Relaxed structures: R-3m Ca2Pt3O8(0001) on P63/mmc WS2(0001)

1 cell of Ca2Pt3O8(0001) on 4 of WS2(0001), with [11-20] along [11-20]; the film is strained by +1.7% and +1.7% in the plane and −1.8% along its normal. The learned potential PET-MAD placed the film on the substrate, for up to three pairs of terminations. DFT then relaxed up to 6 Å on each side of the interface, with the rest of the substrate held and the rest of the film rigid, and the same atoms of each slab alone.

The interface (10 Ca, 40 O, 15 Pt, 32 S and 16 W atoms), relaxed in r2SCAN+rVV10:
113
Lattice="6.3348 0 0 -3.1674 5.4861 0 0 0 60.48" pbc="T T F"
S 1.585 0.913 6.665
S 4.752 0.913 6.665
S 0.001 3.656 6.665
S 3.169 3.656 6.665
W -0.001 1.827 8.227
W 3.167 1.827 8.227
W -1.584 4.57 8.227
W 1.583 4.57 8.227
S 1.584 0.914 9.789
S 4.751 0.914 9.789
S 0 3.657 9.789
S 3.168 3.657 9.789
S 0 1.829 12.842
S 3.167 1.829 12.842
S -1.584 4.572 12.842
S 1.584 4.572 12.842
W 1.584 0.914 14.404
W 4.751 0.914 14.404
W 0 3.657 14.404
W 3.167 3.657 14.404
S 0 1.829 15.965
S 3.167 1.829 15.965
S -1.584 4.572 15.965
S 1.584 4.572 15.965
S 1.584 0.914 19.051
S 4.751 0.914 19.051
S 0 3.657 19.051
S 3.167 3.657 19.051
W 0 1.829 20.613
W 3.167 1.829 20.613
W -1.584 4.572 20.613
W 1.584 4.572 20.613
S 1.584 0.914 22.175
S 4.751 0.914 22.175
S 0 3.657 22.175
S 3.167 3.657 22.175
S 1.589 2.716 25.326
S 4.756 2.716 25.343
S 0.005 5.46 25.343
S 3.173 5.46 25.343
W 0.019 1.81 26.901
W 3.159 1.81 26.901
W -1.578 4.545 26.899
W 1.589 4.529 26.901
S 1.589 2.716 28.484
S 4.757 2.701 28.458
S 0.018 5.466 28.458
S 3.16 5.466 28.458
Ca -1.576 4.535 30.823
O 1.594 1.12 31.293
O 0.215 3.498 31.295
O 2.969 3.495 31.297
O 4.766 0.87 31.393
Pt 0.022 1.796 32.331
Pt 3.17 1.791 32.328
Pt 1.592 4.516 32.332
O 1.599 2.699 33.274
O 3.326 0.044 33.381
O 6.197 0.044 33.376
O 4.761 2.524 33.383
Ca -1.573 4.525 34.532
Ca 4.762 0.866 35.154
O -1.565 2.912 36.272
O -2.971 5.321 36.27
O -0.179 5.329 36.274
O 1.595 2.692 36.406
Pt 1.596 0.862 37.344
Pt 0.014 3.606 37.347
Pt 3.179 3.607 37.346
O -1.572 4.521 38.285
O 0.204 1.879 38.419
O 2.991 1.891 38.419
O 1.592 4.306 38.419
Ca 4.763 0.864 39.494
Ca 1.595 2.693 40.206
O -0.178 1.671 41.283
O 3.364 1.664 41.279
O 1.603 4.74 41.282
O -1.572 4.521 41.415
Pt 4.763 2.691 42.354
Pt 0.012 5.436 42.355
Pt 3.181 5.434 42.356
O 4.763 0.863 43.295
O 1.592 0.649 43.428
O -0.177 3.72 43.428
O 3.371 3.708 43.428
Ca 1.595 2.693 44.504
Ca -1.573 4.521 45.215
O 1.603 1.083 46.291
O 0.197 3.492 46.288
O 2.989 3.5 46.292
O 4.763 0.864 46.424
Pt 0.012 1.778 47.365
Pt 3.181 1.777 47.365
Pt 1.596 4.52 47.363
O 1.596 2.692 48.304
O 3.371 0.051 48.438
O 6.158 0.062 48.437
O 4.759 2.478 48.437
Ca -1.573 4.523 49.544
Ca 4.762 0.868 50.163
O -1.575 2.879 51.338
O -3.001 5.354 51.334
O -0.147 5.356 51.337
O 1.592 2.703 51.411
Pt 1.593 0.885 52.381
Pt 0.02 3.61 52.381
Pt 3.167 3.611 52.382
O -1.573 4.53 53.345
O 0.221 1.909 53.422
O 2.958 1.914 53.426
O 1.594 4.285 53.423
Ca 4.756 0.876 53.888

The strained slab of R-3m Ca2Pt3O8(0001) alone (10 Ca, 40 O and 15 Pt atoms), relaxed in r2SCAN+rVV10:
65
Lattice="6.3348 0 0 -3.1674 5.4861 0 0 0 38.4" pbc="T T F"
Ca -1.571 4.512 7.555
O 1.597 1.07 8.147
O 0.199 3.49 8.148
O 2.994 3.49 8.147
O 4.764 0.854 8.24
Pt 0.021 1.773 9.177
Pt 3.172 1.773 9.177
Pt 1.597 4.502 9.177
O 1.597 2.683 10.119
O 3.338 0.031 10.229
O 6.191 0.03 10.228
O 4.764 2.5 10.229
Ca -1.57 4.51 11.36
Ca 4.765 0.852 12.003
O -1.562 2.899 13.116
O -2.968 5.309 13.113
O -0.176 5.316 13.117
O 1.598 2.68 13.249
Pt 1.598 0.85 14.188
Pt 0.016 3.593 14.19
Pt 3.182 3.595 14.19
O -1.569 4.508 15.129
O 0.207 1.867 15.263
O 2.993 1.879 15.262
O 1.595 4.294 15.262
Ca 4.765 0.852 16.338
Ca 1.597 2.68 17.05
O -0.176 1.659 18.127
O 3.367 1.651 18.123
O 1.605 4.728 18.125
O -1.569 4.508 18.259
Pt 4.766 2.679 19.197
Pt 0.014 5.423 19.199
Pt 3.183 5.422 19.2
O 4.766 0.851 20.138
O 1.595 0.636 20.271
O -0.174 3.707 20.271
O 3.374 3.696 20.272
Ca 1.598 2.681 21.347
Ca -1.57 4.509 22.059
O 1.605 1.071 23.134
O 0.199 3.48 23.132
O 2.991 3.488 23.136
O 4.765 0.851 23.268
Pt 0.014 1.766 24.208
Pt 3.183 1.765 24.209
Pt 1.598 4.508 24.207
O 1.598 2.68 25.148
O 3.374 0.038 25.281
O 6.161 0.05 25.281
O 4.762 2.465 25.281
Ca -1.571 4.511 26.388
Ca 4.765 0.856 27.007
O -1.572 2.866 28.182
O -2.999 5.342 28.177
O -0.144 5.343 28.18
O 1.594 2.69 28.255
Pt 1.595 0.872 29.225
Pt 0.023 3.598 29.225
Pt 3.17 3.599 29.226
O -1.571 4.518 30.188
O 0.224 1.897 30.265
O 2.96 1.901 30.27
O 1.596 4.273 30.266
Ca 4.759 0.863 30.731
